Relaxed crystal structures

FeNiSb (P-62m), relaxed in PBEsol:
{"group": "P-62m", "cell": {"a": 9.063, "c": 4.202}, "sites": [["Fe", "6j", 0.6622, 0.1771, 0], ["Ni", "6k", 0.3351, 0.8303, 0.5], ["Sb", "3f", 0.3187, 0, 0], ["Sb", "3g", 0.6664, 0, 0.5]]}
